Relaxed structures from a DFT study of an ordered alloy with Se on 1 of 16 Si sites in Si (Fd-3m); neutral Si15Se cell of symmetry F-43m, in shear on (111) along [11-2]

They can include metastable forms, forms that only their symmetry keeps from distorting, and reference structures, such as a clean host or a free molecule. Many lattices were held, and may come from another functional.

The crystal with its guest (Si15Se), relaxed in r2SCAN with the lattice free:
{"group": "F-43m", "cell": {"a": 10.928}, "sites": [["Se", "4a", 0, 0, 0], ["Si", "4b", 0, 0, 0.5], ["Si", "16e", 0.1245, 0.1245, 0.3755], ["Si", "16e", 0.1345, 0.1345, 0.8655], ["Si", "24g", 0.0019, 0.25, 0.25]]}

The crystal with its guest (Si15Se), relaxed in r2SCAN with its shear strain held at 1.4% and its other strains free:
{"group": "Cm", "cell": {"a": 13.325, "b": 7.736, "c": 7.776, "beta": 125.51}, "sites": [["Se", "2a", 0.001, 0, 0.0018], ["Si", "2a", 0.0025, 0.5, 0.0024], ["Si", "2a", 0.1244, 0.5, 0.3753], ["Si", "2a", 0.1244, 0.5, 0.8728], ["Si", "2a", 0.1337, 0, 0.8639], ["Si", "2a", 0.1346, 0, 0.4053], ["Si", "2a", 0.4974, 0.5, 0.4977], ["Si", "2a", 0.5, 0, 0.5], ["Si", "4b", 0.25, 0.2517, 0.0014], ["Si", "4b", 0.2503, 0.2519, 0.4989], ["Si", "4b", 0.3659, 0.2315, 0.8656], ["Si", "4b", 0.3748, 0.2487, 0.3744]]}

The crystal with its guest (Si15Se), relaxed in r2SCAN with its shear strain held at 3.5% and its other strains free:
{"group": "Cm", "cell": {"a": 13.248, "b": 7.745, "c": 7.852, "beta": 125.93}, "sites": [["Se", "2a", 0.0029, 0, 0.0047], ["Si", "2a", 0.0032, 0.5, 0.003], ["Si", "2a", 0.124, 0.5, 0.3748], ["Si", "2a", 0.1241, 0.5, 0.8716], ["Si", "2a", 0.1324, 0, 0.8612], ["Si", "2a", 0.1349, 0, 0.4091], ["Si", "2a", 0.4961, 0.5, 0.497], ["Si", "2a", 0.5, 0, 0.4999], ["Si", "4b", 0.2502, 0.2515, 0.0006], ["Si", "4b", 0.2507, 0.2521, 0.5003], ["Si", "4b", 0.3668, 0.2329, 0.8659], ["Si", "4b", 0.3735, 0.2482, 0.3726]]}

The crystal with its guest (Si15Se), relaxed in r2SCAN with its shear strain held at 7% and its other strains free:
{"group": "Cm", "cell": {"a": 13.146, "b": 7.756, "c": 7.983, "beta": 126.84}, "sites": [["Se", "2a", 0.006, 0, 0.0081], ["Si", "2a", 0.0001, 0.5, 0.4999], ["Si", "2a", 0.0049, 0.5, 0.0045], ["Si", "2a", 0.1234, 0.5, 0.3747], ["Si", "2a", 0.1235, 0.5, 0.87], ["Si", "2a", 0.1303, 0, 0.8573], ["Si", "2a", 0.1346, 0, 0.4131], ["Si", "2a", 0.4941, 0.5, 0.4952], ["Si", "4b", 0.2506, 0.2512, 0.9996], ["Si", "4b", 0.2516, 0.2522, 0.5023], ["Si", "4b", 0.368, 0.2345, 0.8667], ["Si", "4b", 0.3713, 0.2472, 0.37]]}

The crystal with its guest (Si15Se), relaxed in r2SCAN with its shear strain held at 10.5% and its other strains free:
{"group": "Cm", "cell": {"a": 13.053, "b": 7.769, "c": 8.113, "beta": 127.82}, "sites": [["Se", "2a", 0.0086, 0, 0.01], ["Si", "2a", 0.0006, 0.5, 0.5005], ["Si", "2a", 0.0074, 0.5, 0.007], ["Si", "2a", 0.1229, 0.5, 0.375], ["Si", "2a", 0.1229, 0.5, 0.8688], ["Si", "2a", 0.1285, 0, 0.8544], ["Si", "2a", 0.1326, 0, 0.4118], ["Si", "2a", 0.4924, 0.5, 0.4937], ["Si", "4b", 0.2514, 0.2511, 0.9996], ["Si", "4b", 0.2523, 0.2519, 0.5039], ["Si", "4b", 0.3689, 0.235, 0.8677], ["Si", "4b", 0.3694, 0.2463, 0.3682]]}

The crystal with its guest (Si15Se), relaxed in r2SCAN with its shear strain held at 14% and its other strains free:
{"group": "Cm", "cell": {"a": 12.969, "b": 7.78, "c": 8.242, "beta": 128.85}, "sites": [["Se", "2a", 0.0108, 0, 0.0118], ["Si", "2a", 0.0012, 0.5, 0.5011], ["Si", "2a", 0.0094, 0.5, 0.0092], ["Si", "2a", 0.122, 0.5, 0.8677], ["Si", "2a", 0.1221, 0.5, 0.3749], ["Si", "2a", 0.1275, 0, 0.8522], ["Si", "2a", 0.1305, 0, 0.4095], ["Si", "2a", 0.4915, 0.5, 0.4926], ["Si", "4b", 0.2523, 0.2513, 0.0003], ["Si", "4b", 0.2531, 0.2518, 0.5051], ["Si", "4b", 0.3678, 0.2457, 0.3669], ["Si", "4b", 0.3693, 0.2359, 0.8684]]}

The crystal with its guest (Si15Se), relaxed in r2SCAN with its shear strain held at 17.5% and its other strains free:
{"group": "Cm", "cell": {"a": 12.901, "b": 7.783, "c": 8.375, "beta": 129.91}, "sites": [["Se", "2a", 0.4859, 0.5, 0.9852], ["Si", "2a", 0.0091, 0, 0.508], ["Si", "2a", 0.3713, 0.5, 0.5923], ["Si", "2a", 0.3734, 0.5, 0.1498], ["Si", "2a", 0.3791, 0, 0.626], ["Si", "2a", 0.3793, 0, 0.1339], ["Si", "2a", 0.489, 0, 0.9891], ["Si", "2a", 0.4983, 0, 0.4984], ["Si", "4b", 0.1305, 0.2624, 0.1313], ["Si", "4b", 0.1339, 0.2547, 0.6346], ["Si", "4b", 0.2461, 0.2479, 0.4938], ["Si", "4b", 0.2467, 0.2483, 0.999]]}

The crystal with its guest (Si15Se), relaxed in r2SCAN with its shear strain held at 21% and its other strains free:
{"group": "Cm", "cell": {"a": 12.835, "b": 7.788, "c": 8.503, "beta": 130.99}, "sites": [["Se", "2a", 0.4823, 0.5, 0.982], ["Si", "2a", 0.0093, 0, 0.5083], ["Si", "2a", 0.3731, 0.5, 0.5944], ["Si", "2a", 0.3744, 0.5, 0.1512], ["Si", "2a", 0.3806, 0, 0.6272], ["Si", "2a", 0.3808, 0, 0.1353], ["Si", "2a", 0.4875, 0, 0.9876], ["Si", "2a", 0.4978, 0, 0.4979], ["Si", "4b", 0.1306, 0.2607, 0.1312], ["Si", "4b", 0.1355, 0.2548, 0.636], ["Si", "4b", 0.2453, 0.2476, 0.4928], ["Si", "4b", 0.2457, 0.2478, 0.9981]]}

The crystal with its guest (Si15Se), relaxed in r2SCAN with its shear strain held at 24.5% and its other strains free:
{"group": "Cm", "cell": {"a": 12.77, "b": 7.799, "c": 8.627, "beta": 132.09}, "sites": [["Se", "2a", 0.4796, 0.5, 0.9794], ["Si", "2a", 0.0091, 0, 0.5082], ["Si", "2a", 0.3749, 0.5, 0.5971], ["Si", "2a", 0.3754, 0.5, 0.152], ["Si", "2a", 0.3819, 0, 0.6284], ["Si", "2a", 0.382, 0, 0.1364], ["Si", "2a", 0.4861, 0, 0.9862], ["Si", "2a", 0.4971, 0, 0.4971], ["Si", "4b", 0.1311, 0.2596, 0.1316], ["Si", "4b", 0.1368, 0.2548, 0.6371], ["Si", "4b", 0.2445, 0.2475, 0.4922], ["Si", "4b", 0.2446, 0.2474, 0.9968]]}

The crystal with its guest (Si15Se), relaxed in r2SCAN with its shear strain held at 28% and its other strains free:
{"group": "Cm", "cell": {"a": 12.71, "b": 7.816, "c": 8.748, "beta": 133.23}, "sites": [["Se", "2a", 0.4779, 0.5, 0.978], ["Si", "2a", 0.0081, 0, 0.5074], ["Si", "2a", 0.3762, 0.5, 0.152], ["Si", "2a", 0.3763, 0.5, 0.5999], ["Si", "2a", 0.3832, 0, 0.1372], ["Si", "2a", 0.3833, 0, 0.6298], ["Si", "2a", 0.4849, 0, 0.985], ["Si", "2a", 0.4962, 0, 0.4962], ["Si", "4b", 0.1322, 0.2589, 0.1325], ["Si", "4b", 0.1378, 0.2545, 0.638], ["Si", "4b", 0.2434, 0.2471, 0.9951], ["Si", "4b", 0.2436, 0.2472, 0.4917]]}

The crystal with its guest (Si15Se), relaxed in r2SCAN with its shear strain held at 31.5% and its other strains free:
{"group": "Cm", "cell": {"a": 12.653, "b": 7.839, "c": 8.866, "beta": 134.38}, "sites": [["Se", "2a", 0.4764, 0.5, 0.9768], ["Si", "2a", 0.0068, 0, 0.5064], ["Si", "2a", 0.3768, 0.5, 0.6008], ["Si", "2a", 0.3768, 0.5, 0.1519], ["Si", "2a", 0.3845, 0, 0.1382], ["Si", "2a", 0.3849, 0, 0.6315], ["Si", "2a", 0.4841, 0, 0.9843], ["Si", "2a", 0.4954, 0, 0.4953], ["Si", "4b", 0.1336, 0.2582, 0.1339], ["Si", "4b", 0.1388, 0.2541, 0.6388], ["Si", "4b", 0.2421, 0.2469, 0.9937], ["Si", "4b", 0.2426, 0.247, 0.4911]]}

The crystal with its guest (Si15Se), relaxed in r2SCAN with its shear strain held at 38.5% and its other strains free:
{"group": "Cm", "cell": {"a": 12.496, "b": 7.868, "c": 8.615, "beta": 133.24}, "sites": [["Se", "2a", 0.4998, 0.5, 0.0243], ["Si", "2a", 0, 0, 0.507], ["Si", "2a", 0.0007, 0.5, 0.501], ["Si", "2a", 0.2288, 0.5, 0.8501], ["Si", "2a", 0.2474, 0, 0.8586], ["Si", "2a", 0.252, 0.5, 0.3634], ["Si", "2a", 0.2726, 0, 0.3949], ["Si", "2a", 0.5, 0, 0.0174], ["Si", "4b", 0.2494, 0.2463, 0.0099], ["Si", "4b", 0.2506, 0.2538, 0.5113], ["Si", "4b", 0.4996, 0.2519, 0.3595], ["Si", "4b", 0.4997, 0.2422, 0.861]]}

The crystal with its guest (Si15Se), relaxed in r2SCAN with its shear strain held at 42% and its other strains free:
{"group": "Cm", "cell": {"a": 12.461, "b": 7.743, "c": 8.453, "beta": 132.01}, "sites": [["Se", "2a", 0.0452, 0, 0.0057], ["Si", "2a", 0.0063, 0.5, 0.9876], ["Si", "2a", 0.2117, 0.5, 0.6413], ["Si", "2a", 0.2452, 0, 0.6525], ["Si", "2a", 0.2578, 0.5, 0.1488], ["Si", "2a", 0.2725, 0, 0.0941], ["Si", "2a", 0.4668, 0, 0.4596], ["Si", "2a", 0.4957, 0.5, 0.4994], ["Si", "4b", 0.0168, 0.2485, 0.1525], ["Si", "4b", 0.2447, 0.2562, 0.5105], ["Si", "4b", 0.2566, 0.2807, 0.9614], ["Si", "4b", 0.4814, 0.2451, 0.631]]}

The crystal with its guest (Si15Se), relaxed in r2SCAN with its shear strain held at 40.25% and its other strains free:
{"group": "Cm", "cell": {"a": 12.487, "b": 7.759, "c": 8.55, "beta": 132.58}, "sites": [["Se", "2a", 0.041, 0, 0.0054], ["Si", "2a", 0.0061, 0.5, 0.9902], ["Si", "2a", 0.2138, 0.5, 0.6378], ["Si", "2a", 0.2471, 0, 0.6513], ["Si", "2a", 0.2555, 0.5, 0.1424], ["Si", "2a", 0.2708, 0, 0.1008], ["Si", "2a", 0.4692, 0, 0.4636], ["Si", "2a", 0.4952, 0.5, 0.4955], ["Si", "4b", 0.0157, 0.2496, 0.1525], ["Si", "4b", 0.2465, 0.2558, 0.5105], ["Si", "4b", 0.2544, 0.2755, 0.9632], ["Si", "4b", 0.4841, 0.247, 0.6303]]}

The crystal with its guest (Si15Se), relaxed in r2SCAN with its shear strain held at 39.38% and its other strains free:
{"group": "Cm", "cell": {"a": 12.472, "b": 7.872, "c": 8.56, "beta": 132.93}, "sites": [["Se", "2a", 0.0007, 0, 0.9766], ["Si", "2a", 0.0002, 0.5, 0.9823], ["Si", "2a", 0.228, 0.5, 0.6063], ["Si", "2a", 0.2481, 0, 0.6373], ["Si", "2a", 0.2526, 0.5, 0.1416], ["Si", "2a", 0.27, 0, 0.1489], ["Si", "2a", 0.4986, 0, 0.4972], ["Si", "2a", 0.4999, 0.5, 0.4923], ["Si", "4b", 0.0003, 0.2484, 0.6405], ["Si", "4b", 0.0005, 0.2581, 0.1401], ["Si", "4b", 0.2497, 0.2464, 0.4888], ["Si", "4b", 0.2503, 0.2537, 0.9893]]}

The crystal with its guest (Si15Se), relaxed in r2SCAN with its shear strain held at 39.38% and its other strains free:
{"group": "Cm", "cell": {"a": 12.501, "b": 7.757, "c": 8.599, "beta": 132.86}, "sites": [["Se", "2a", 0.0393, 0, 0.0049], ["Si", "2a", 0.0056, 0.5, 0.991], ["Si", "2a", 0.2156, 0.5, 0.639], ["Si", "2a", 0.2476, 0, 0.6503], ["Si", "2a", 0.2548, 0.5, 0.1412], ["Si", "2a", 0.2703, 0, 0.1019], ["Si", "2a", 0.4702, 0, 0.4637], ["Si", "2a", 0.4952, 0.5, 0.495], ["Si", "4b", 0.0154, 0.2497, 0.1529], ["Si", "4b", 0.2471, 0.2558, 0.5108], ["Si", "4b", 0.2535, 0.2747, 0.9634], ["Si", "4b", 0.4847, 0.247, 0.6294]]}

The crystal with its guest (Si15Se), relaxed in r2SCAN with its shear strain held at 38.5% and its other strains free:
{"group": "Cm", "cell": {"a": 12.52, "b": 7.765, "c": 8.649, "beta": 133.17}, "sites": [["Se", "2a", 0.4633, 0.5, 0.9963], ["Si", "2a", 0.0048, 0, 0.5063], ["Si", "2a", 0.028, 0.5, 0.5331], ["Si", "2a", 0.2302, 0.5, 0.894], ["Si", "2a", 0.2459, 0, 0.8614], ["Si", "2a", 0.2519, 0.5, 0.3505], ["Si", "2a", 0.2833, 0, 0.3632], ["Si", "2a", 0.4944, 0, 0.0087], ["Si", "4b", 0.0143, 0.252, 0.3707], ["Si", "4b", 0.2469, 0.228, 0.0349], ["Si", "4b", 0.2524, 0.2446, 0.4897], ["Si", "4b", 0.4853, 0.2494, 0.8479]]}

The crystal with its guest (Si15Se), relaxed in r2SCAN with its shear strain held at 36.75% and its other strains free:
{"group": "Cm", "cell": {"a": 12.544, "b": 7.862, "c": 8.723, "beta": 133.86}, "sites": [["Se", "2a", 0.0001, 0, 0.0245], ["Si", "2a", 0.0002, 0.5, 0.4985], ["Si", "2a", 0.2276, 0.5, 0.8495], ["Si", "2a", 0.2472, 0, 0.8594], ["Si", "2a", 0.2525, 0.5, 0.3649], ["Si", "2a", 0.2731, 0, 0.3958], ["Si", "2a", 0.5, 0.5, 0.5061], ["Si", "2a", 0.5, 0, 0.0169], ["Si", "4b", 0.2492, 0.2464, 0.0088], ["Si", "4b", 0.2508, 0.2537, 0.5108], ["Si", "4b", 0.4998, 0.2523, 0.3599], ["Si", "4b", 0.4999, 0.2423, 0.8626]]}

The crystal with its guest (Si15Se), relaxed in r2SCAN with its shear strain held at 37.62% and its other strains free:
{"group": "Cm", "cell": {"a": 12.52, "b": 7.866, "c": 8.669, "beta": 133.55}, "sites": [["Se", "2a", 0.4996, 0.5, 0.0239], ["Si", "2a", 0.0001, 0, 0.5068], ["Si", "2a", 0.0008, 0.5, 0.5001], ["Si", "2a", 0.2284, 0.5, 0.8503], ["Si", "2a", 0.2473, 0, 0.8592], ["Si", "2a", 0.2523, 0.5, 0.3641], ["Si", "2a", 0.2727, 0, 0.3948], ["Si", "2a", 0.4999, 0, 0.0172], ["Si", "4b", 0.2493, 0.2463, 0.0095], ["Si", "4b", 0.2507, 0.2536, 0.5108], ["Si", "4b", 0.4997, 0.2422, 0.8617], ["Si", "4b", 0.4998, 0.2521, 0.3599]]}

The crystal with its guest (Si15Se), relaxed in r2SCAN with its shear strain held at 37.62% and its other strains free:
{"group": "Cm", "cell": {"a": 12.544, "b": 7.788, "c": 8.698, "beta": 133.51}, "sites": [["Se", "2a", 0.4682, 0.5, 0.999], ["Si", "2a", 0.0044, 0, 0.5074], ["Si", "2a", 0.025, 0.5, 0.5273], ["Si", "2a", 0.2309, 0.5, 0.8868], ["Si", "2a", 0.2462, 0, 0.8636], ["Si", "2a", 0.2519, 0.5, 0.3529], ["Si", "2a", 0.2829, 0, 0.37], ["Si", "2a", 0.4943, 0, 0.0092], ["Si", "4b", 0.0122, 0.2504, 0.3698], ["Si", "4b", 0.2473, 0.2327, 0.0307], ["Si", "4b", 0.2516, 0.2458, 0.4916], ["Si", "4b", 0.4869, 0.2476, 0.8499]]}

The crystal with its guest (Si15Se), relaxed in r2SCAN with its shear strain held at 35% and its other strains free:
{"group": "Cm", "cell": {"a": 12.586, "b": 7.854, "c": 8.831, "beta": 134.43}, "sites": [["Se", "2a", 0.4972, 0.5, 0.0216], ["Si", "2a", 0.0005, 0, 0.506], ["Si", "2a", 0.0026, 0.5, 0.4989], ["Si", "2a", 0.2277, 0.5, 0.8522], ["Si", "2a", 0.2468, 0, 0.8611], ["Si", "2a", 0.2527, 0.5, 0.365], ["Si", "2a", 0.2753, 0, 0.3962], ["Si", "2a", 0.4992, 0, 0.0159], ["Si", "4b", 0.0007, 0.2472, 0.361], ["Si", "4b", 0.2487, 0.246, 0.0093], ["Si", "4b", 0.251, 0.253, 0.5084], ["Si", "4b", 0.4987, 0.2424, 0.8629]]}

The crystal with its guest (Si15Se), relaxed in PBEsol with the lattice free:
{"group": "F-43m", "cell": {"a": 10.912}, "sites": [["Se", "4b", 0, 0, 0.5], ["Si", "4a", 0, 0, 0], ["Si", "16e", 0.1244, 0.1244, 0.1244], ["Si", "16e", 0.1342, 0.1342, 0.6342], ["Si", "24g", 0.0024, 0.25, 0.25]]}

The crystal with its guest (Si15Se), relaxed in PBEsol with its shear strain held at 1.4% and its other strains free:
{"group": "Cm", "cell": {"a": 13.306, "b": 7.724, "c": 7.765, "beta": 125.51}, "sites": [["Se", "2a", 0.4991, 0.5, 0.9983], ["Si", "2a", 0.003, 0, 0.5027], ["Si", "2a", 0.3659, 0.5, 0.5962], ["Si", "2a", 0.3665, 0.5, 0.1356], ["Si", "2a", 0.3757, 0, 0.1276], ["Si", "2a", 0.3758, 0, 0.6246], ["Si", "2a", 0.497, 0, 0.997], ["Si", "2a", 0.5, 0, 0.4999], ["Si", "4b", 0.1251, 0.2515, 0.6254], ["Si", "4b", 0.1338, 0.2679, 0.1341], ["Si", "4b", 0.2497, 0.2476, 0.5016], ["Si", "4b", 0.2499, 0.2478, 0.9979]]}

The crystal with its guest (Si15Se), relaxed in PBEsol with its shear strain held at 3.5% and its other strains free:
{"group": "Cm", "cell": {"a": 13.23, "b": 7.733, "c": 7.841, "beta": 125.94}, "sites": [["Se", "2a", 0.0028, 0, 0.0046], ["Si", "2a", 0.0001, 0.5, 0.5002], ["Si", "2a", 0.0039, 0.5, 0.0038], ["Si", "2a", 0.1239, 0.5, 0.375], ["Si", "2a", 0.124, 0.5, 0.8714], ["Si", "2a", 0.1323, 0, 0.8619], ["Si", "2a", 0.1341, 0, 0.4065], ["Si", "2a", 0.4957, 0.5, 0.4965], ["Si", "4b", 0.2503, 0.252, 0.0014], ["Si", "4b", 0.2508, 0.2525, 0.4998], ["Si", "4b", 0.3668, 0.2331, 0.8661], ["Si", "4b", 0.3737, 0.2479, 0.3728]]}

The crystal with its guest (Si15Se), relaxed in PBEsol with its shear strain held at 7% and its other strains free:
{"group": "Cm", "cell": {"a": 13.131, "b": 7.744, "c": 7.973, "beta": 126.87}, "sites": [["Se", "2a", 0.0064, 0, 0.0085], ["Si", "2a", 0.0004, 0.5, 0.5004], ["Si", "2a", 0.0058, 0.5, 0.0056], ["Si", "2a", 0.1233, 0.5, 0.375], ["Si", "2a", 0.1234, 0.5, 0.8699], ["Si", "2a", 0.1304, 0, 0.8574], ["Si", "2a", 0.1332, 0, 0.4091], ["Si", "2a", 0.4933, 0.5, 0.4943], ["Si", "4b", 0.2508, 0.2516, 0.0004], ["Si", "4b", 0.2517, 0.2524, 0.5021], ["Si", "4b", 0.3681, 0.2345, 0.8672], ["Si", "4b", 0.3712, 0.2468, 0.3701]]}

The crystal with its guest (Si15Se), relaxed in PBEsol with its shear strain held at 10.5% and its other strains free:
{"group": "Cm", "cell": {"a": 13.045, "b": 7.754, "c": 8.104, "beta": 127.9}, "sites": [["Se", "2a", 0.4905, 0.5, 0.9891], ["Si", "2a", 0.0088, 0, 0.508], ["Si", "2a", 0.369, 0.5, 0.5919], ["Si", "2a", 0.3709, 0.5, 0.1462], ["Si", "2a", 0.3772, 0, 0.6246], ["Si", "2a", 0.3774, 0, 0.1314], ["Si", "2a", 0.4916, 0, 0.9917], ["Si", "2a", 0.499, 0, 0.499], ["Si", "4b", 0.1308, 0.2647, 0.1314], ["Si", "4b", 0.1311, 0.2544, 0.632], ["Si", "4b", 0.2475, 0.248, 0.4959], ["Si", "4b", 0.2483, 0.2484, 0.9996]]}

The crystal with its guest (Si15Se), relaxed in PBEsol with its shear strain held at 14% and its other strains free:
{"group": "Cm", "cell": {"a": 12.96, "b": 7.763, "c": 8.232, "beta": 128.92}, "sites": [["Se", "2a", 0.4882, 0.5, 0.987], ["Si", "2a", 0.0098, 0, 0.509], ["Si", "2a", 0.3706, 0.5, 0.5932], ["Si", "2a", 0.3723, 0.5, 0.1482], ["Si", "2a", 0.378, 0, 0.6249], ["Si", "2a", 0.3784, 0, 0.1328], ["Si", "2a", 0.4894, 0, 0.9893], ["Si", "2a", 0.4984, 0, 0.4985], ["Si", "4b", 0.1306, 0.2641, 0.1311], ["Si", "4b", 0.1329, 0.255, 0.6337], ["Si", "4b", 0.2466, 0.248, 0.4946], ["Si", "4b", 0.2474, 0.2483, 0.9992]]}

The crystal with its guest (Si15Se), relaxed in PBEsol with its shear strain held at 17.5% and its other strains free:
{"group": "Cm", "cell": {"a": 12.882, "b": 7.766, "c": 8.36, "beta": 129.96}, "sites": [["Se", "2a", 0.4848, 0.5, 0.9836], ["Si", "2a", 0.0108, 0, 0.5099], ["Si", "2a", 0.3718, 0.5, 0.5936], ["Si", "2a", 0.374, 0.5, 0.1503], ["Si", "2a", 0.3793, 0, 0.6259], ["Si", "2a", 0.3797, 0, 0.1344], ["Si", "2a", 0.4874, 0, 0.9874], ["Si", "2a", 0.4978, 0, 0.498], ["Si", "4b", 0.1304, 0.2626, 0.1309], ["Si", "4b", 0.1349, 0.2555, 0.6357], ["Si", "4b", 0.2455, 0.2477, 0.4932], ["Si", "4b", 0.2465, 0.2481, 0.9987]]}

The crystal with its guest (Si15Se), relaxed in PBEsol with its shear strain held at 21% and its other strains free:
{"group": "Cm", "cell": {"a": 12.813, "b": 7.768, "c": 8.486, "beta": 131.05}, "sites": [["Se", "2a", 0.4804, 0.5, 0.9796], ["Si", "2a", 0.0118, 0, 0.5112], ["Si", "2a", 0.3735, 0.5, 0.5948], ["Si", "2a", 0.3753, 0.5, 0.1525], ["Si", "2a", 0.3807, 0, 0.6269], ["Si", "2a", 0.3814, 0, 0.1362], ["Si", "2a", 0.4853, 0, 0.9852], ["Si", "2a", 0.4975, 0, 0.4977], ["Si", "4b", 0.13, 0.261, 0.1303], ["Si", "4b", 0.1372, 0.2559, 0.6379], ["Si", "4b", 0.2444, 0.2475, 0.4917], ["Si", "4b", 0.2454, 0.2477, 0.998]]}

The crystal with its guest (Si15Se), relaxed in PBEsol with its shear strain held at 24.5% and its other strains free:
{"group": "Cm", "cell": {"a": 12.743, "b": 7.777, "c": 8.606, "beta": 132.15}, "sites": [["Se", "2a", 0.4767, 0.5, 0.9761], ["Si", "2a", 0.0122, 0, 0.5117], ["Si", "2a", 0.3751, 0.5, 0.5969], ["Si", "2a", 0.3763, 0.5, 0.1534], ["Si", "2a", 0.3823, 0, 0.6281], ["Si", "2a", 0.3829, 0, 0.1378], ["Si", "2a", 0.4834, 0, 0.9832], ["Si", "2a", 0.4972, 0, 0.4974], ["Si", "4b", 0.1301, 0.2597, 0.1303], ["Si", "4b", 0.1394, 0.2559, 0.6399], ["Si", "4b", 0.2434, 0.2472, 0.4906], ["Si", "4b", 0.2442, 0.2473, 0.997]]}

The crystal with its guest (Si15Se), relaxed in PBEsol with its shear strain held at 28% and its other strains free:
{"group": "Cm", "cell": {"a": 12.671, "b": 7.794, "c": 8.721, "beta": 133.28}, "sites": [["Se", "2a", 0.4744, 0.5, 0.9741], ["Si", "2a", 0.0118, 0, 0.5115], ["Si", "2a", 0.3763, 0.5, 0.5989], ["Si", "2a", 0.377, 0.5, 0.1539], ["Si", "2a", 0.384, 0, 0.6297], ["Si", "2a", 0.3843, 0, 0.139], ["Si", "2a", 0.4815, 0, 0.9814], ["Si", "2a", 0.4967, 0, 0.4967], ["Si", "4b", 0.1307, 0.259, 0.1309], ["Si", "4b", 0.1412, 0.2556, 0.6415], ["Si", "4b", 0.2423, 0.2469, 0.4895], ["Si", "4b", 0.2427, 0.247, 0.9955]]}

The crystal with its guest (Si15Se), relaxed in PBEsol with its shear strain held at 35% and its other strains free:
{"group": "Cm", "cell": {"a": 12.535, "b": 7.815, "c": 8.787, "beta": 134.43}, "sites": [["Se", "2a", 0.4999, 0.5, 0.9732], ["Si", "2a", 0, 0, 0.4956], ["Si", "2a", 0.2274, 0.5, 0.6062], ["Si", "2a", 0.2458, 0, 0.6339], ["Si", "2a", 0.2543, 0.5, 0.1427], ["Si", "2a", 0.2726, 0, 0.1512], ["Si", "2a", 0.4999, 0, 0.5054], ["Si", "2a", 0.4999, 0, 0.9772], ["Si", "4b", 0.0001, 0.2471, 0.6439], ["Si", "4b", 0.2479, 0.2463, 0.4872], ["Si", "4b", 0.252, 0.2538, 0.9914], ["Si", "4b", 0.5, 0.2406, 0.1348]]}

The crystal with its guest (Si15Se), relaxed in PBEsol with its shear strain held at 38.5% and its other strains free:
{"group": "Cm", "cell": {"a": 12.449, "b": 7.802, "c": 8.575, "beta": 133.24}, "sites": [["Se", "2a", 0.5, 0.5, 0.0242], ["Si", "2a", 0, 0.5, 0.0245], ["Si", "2a", 0.0004, 0, 0.5078], ["Si", "2a", 0.0008, 0.5, 0.5029], ["Si", "2a", 0.2318, 0.5, 0.8514], ["Si", "2a", 0.2463, 0, 0.8551], ["Si", "2a", 0.2531, 0.5, 0.3621], ["Si", "2a", 0.2684, 0, 0.3876], ["Si", "4b", 0.2493, 0.2459, 0.012], ["Si", "4b", 0.2509, 0.2539, 0.5138], ["Si", "4b", 0.4995, 0.251, 0.3564], ["Si", "4b", 0.4998, 0.2392, 0.86]]}

The crystal with its guest (Si15Se), relaxed in PBEsol with its shear strain held at 31.5% and its other strains free:
{"group": "Cm", "cell": {"a": 12.606, "b": 7.809, "c": 8.835, "beta": 134.42}, "sites": [["Se", "2a", 0.4731, 0.5, 0.9732], ["Si", "2a", 0.0097, 0, 0.5093], ["Si", "2a", 0.3775, 0.5, 0.1525], ["Si", "2a", 0.3776, 0.5, 0.602], ["Si", "2a", 0.3857, 0, 0.6314], ["Si", "2a", 0.3865, 0, 0.141], ["Si", "2a", 0.4794, 0, 0.9794], ["Si", "2a", 0.4963, 0, 0.4964], ["Si", "4b", 0.1322, 0.2588, 0.1322], ["Si", "4b", 0.1428, 0.2545, 0.6429], ["Si", "4b", 0.2409, 0.2468, 0.4884], ["Si", "4b", 0.2412, 0.2464, 0.9938]]}

The crystal with its guest (Si15Se), relaxed in RPBE with the lattice free:
{"group": "F-43m", "cell": {"a": 11.052}, "sites": [["Se", "4d", 0.25, 0.25, 0.75], ["Si", "4c", 0.25, 0.25, 0.25], ["Si", "16e", 0.1153, 0.1153, 0.6153], ["Si", "16e", 0.1255, 0.1255, 0.1255], ["Si", "24f", 0, 0, 0.2483]]}

The crystal with its guest (Si15Se), relaxed in RPBE with its shear strain held at 1.4% and its other strains free:
{"group": "Cm", "cell": {"a": 13.476, "b": 7.824, "c": 7.864, "beta": 125.51}, "sites": [["Se", "2a", 0.4992, 0.5, 0.9984], ["Si", "2a", 0.0023, 0, 0.502], ["Si", "2a", 0.3653, 0.5, 0.5945], ["Si", "2a", 0.366, 0.5, 0.1361], ["Si", "2a", 0.3756, 0, 0.1272], ["Si", "2a", 0.3756, 0, 0.6247], ["Si", "2a", 0.4977, 0, 0.9978], ["Si", "2a", 0.5, 0, 0.5], ["Si", "4b", 0.1251, 0.2513, 0.6254], ["Si", "4b", 0.1343, 0.269, 0.1347], ["Si", "4b", 0.2497, 0.2482, 0.501], ["Si", "4b", 0.2499, 0.2484, 0.9986]]}

The crystal with its guest (Si15Se), relaxed in RPBE with its shear strain held at 3.5% and its other strains free:
{"group": "Cm", "cell": {"a": 13.397, "b": 7.835, "c": 7.94, "beta": 125.94}, "sites": [["Se", "2a", 0.4976, 0.5, 0.9959], ["Si", "2a", 0.0033, 0, 0.5025], ["Si", "2a", 0.3651, 0.5, 0.5916], ["Si", "2a", 0.3672, 0.5, 0.1384], ["Si", "2a", 0.3759, 0, 0.1282], ["Si", "2a", 0.376, 0, 0.6251], ["Si", "2a", 0.497, 0, 0.9972], ["Si", "2a", 0.5, 0, 0.5], ["Si", "4b", 0.1262, 0.2517, 0.627], ["Si", "4b", 0.1337, 0.2679, 0.1345], ["Si", "4b", 0.2493, 0.2481, 0.4998], ["Si", "4b", 0.2498, 0.2486, 0.9993]]}

The crystal with its guest (Si15Se), relaxed in RPBE with its shear strain held at 7% and its other strains free:
{"group": "Cm", "cell": {"a": 13.292, "b": 7.846, "c": 8.073, "beta": 126.83}, "sites": [["Se", "2a", 0.0053, 0, 0.0072], ["Si", "2a", 0.0003, 0.5, 0.5002], ["Si", "2a", 0.0046, 0.5, 0.0042], ["Si", "2a", 0.1234, 0.5, 0.3745], ["Si", "2a", 0.1234, 0.5, 0.8702], ["Si", "2a", 0.1308, 0, 0.8581], ["Si", "2a", 0.1345, 0, 0.4117], ["Si", "2a", 0.495, 0.5, 0.4961], ["Si", "4b", 0.2507, 0.2512, 0], ["Si", "4b", 0.2515, 0.252, 0.502], ["Si", "4b", 0.3673, 0.2336, 0.8661], ["Si", "4b", 0.3719, 0.2475, 0.3707]]}
